Relaxed structures: P4/mmm CoPt(101) on Pbcm PbO(100)

2 cells of CoPt(101) on 1 of PbO(100), with [10-1] along [001]; the film is strained by +3.3% and +3.0% in the plane and −3.5% along its normal. The learned potential PET-MAD placed the film on the substrate, for up to three pairs of terminations. DFT then relaxed up to 6 Å on each side of the interface, with the rest of the substrate held and the rest of the film rigid, and the same atoms of each slab alone.

The interface (12 Co, 16 O, 16 Pb and 12 Pt atoms), relaxed in r2SCAN+rVV10:
56
Lattice="4.724 0 0 0 5.5022 0 0 0 48" pbc="T T F"
Pb 3.555 2.788 7.272
Pb 1.193 5.42 7.27
O 1.194 3.232 7.836
O 3.555 4.978 7.835
O 1.192 0.485 9.426
O 3.557 2.225 9.428
Pb 3.558 0.038 9.99
Pb 1.196 2.67 9.993
Pb 3.543 2.809 13.202
Pb 1.181 5.444 13.202
O 1.181 3.254 13.772
O 3.543 4.999 13.772
O 1.181 0.503 15.363
O 3.543 2.248 15.363
Pb 3.543 0.058 15.933
Pb 1.181 2.693 15.933
Pb 3.543 2.809 19.117
Pb 1.181 5.444 19.117
O 1.181 3.254 19.687
O 3.543 4.999 19.687
O 1.181 0.503 21.278
O 3.543 2.248 21.278
Pb 3.543 0.058 21.848
Pb 1.181 2.693 21.848
Pb 1.157 0.015 24.952
Pb 3.517 2.877 24.992
O 1.138 3.338 25.528
O 3.5 5.068 25.532
O 1.122 0.6 27.087
O 3.492 2.332 27.158
Pb 3.516 0.127 27.698
Pb 1.147 2.758 27.687
Pt 1.093 0.897 30.268
Pt 1.053 3.652 30.27
Co 3.341 2.314 30.354
Co 3.36 5.059 30.361
Pt 4.135 0.905 32.394
Co 1.717 2.26 32.404
Pt 4.125 3.652 32.403
Co 1.726 5.008 32.38
Pt 2.528 0.917 34.508
Co 0.159 2.286 34.505
Pt 2.522 3.671 34.518
Co 0.155 5.031 34.507
Pt 0.907 0.92 36.633
Co 3.269 2.295 36.633
Pt 0.907 3.671 36.633
Co 3.269 5.046 36.633
Pt 4.018 0.92 38.726
Co 1.656 2.295 38.726
Pt 4.018 3.671 38.726
Co 1.656 5.046 38.726
Pt 2.406 0.92 40.82
Co 0.044 2.295 40.82
Pt 2.406 3.671 40.82
Co 0.044 5.046 40.82

The strained slab of P4/mmm CoPt(101) alone (12 Co and 12 Pt atoms), relaxed in r2SCAN+rVV10:
24
Lattice="4.724 0 0 0 5.5022 0 0 0 24" pbc="T T F"
Pt 1.064 0.917 6.696
Pt 1.064 3.668 6.696
Co 3.313 2.27 6.771
Co 3.313 5.021 6.771
Pt 4.102 0.92 8.818
Co 1.701 2.296 8.805
Pt 4.102 3.671 8.818
Co 1.701 5.047 8.805
Pt 2.504 0.904 10.933
Co 0.134 2.295 10.923
Pt 2.504 3.655 10.933
Co 0.134 5.046 10.923
Pt 0.886 0.912 13.047
Co 3.248 2.288 13.047
Pt 0.886 3.663 13.047
Co 3.248 5.039 13.047
Pt 3.997 0.912 15.14
Co 1.635 2.288 15.14
Pt 3.997 3.663 15.14
Co 1.635 5.039 15.14
Pt 2.385 0.912 17.234
Co 0.022 2.288 17.234
Pt 2.385 3.663 17.234
Co 0.022 5.039 17.234
